Relaxed crystal structures

Zr2CuSb3 (P-4m2), relaxed in PBEsol:
{"group": "P-4m2", "cell": {"a": 3.875, "c": 8.55}, "sites": [["Zr", "2g", 0, 0.5, 0.2622], ["Cu", "1a", 0, 0, 0], ["Sb", "1b", 0.5, 0.5, 0], ["Sb", "2g", 0, 0.5, 0.6212]]}

Zr2TiN3 (P-3m1), relaxed in r2SCAN:
{"group": "P-3m1", "cell": {"a": 3.171, "c": 7.726}, "sites": [["Zr", "2d", "1/3", "2/3", 0.3248], ["Ti", "1a", 0, 0, 0], ["N", "1b", 0, 0, 0.5], ["N", "2d", "1/3", "2/3", 0.8473]]}

Zr2P3S (P4mm), relaxed in r2SCAN:
{"group": "P4mm", "cell": {"a": 3.603, "c": 7.849}, "sites": [["Zr", "1a", 0, 0, 0], ["Zr", "1b", 0.5, 0.5, 0.4688], ["P", "1a", 0, 0, 0.3558], ["P", "2c", 0.5, 0, 0.7363], ["S", "1b", 0.5, 0.5, 0.1105]]}

Zr2I3Br (Pmn21), relaxed in r2SCAN:
{"group": "Pmn2_1", "cell": {"a": 3.716, "b": 6.781, "c": 15.533}, "sites": [["Zr", "2a", 0, 0.0345, 0], ["Zr", "2a", 0, 0.5858, 0.4944], ["I", "2a", 0, 0.309, 0.8546], ["I", "2a", 0, 0.6463, 0.1048], ["I", "2a", 0, 0.8561, 0.6391], ["Br", "2a", 0, 0.1936, 0.4043]]}
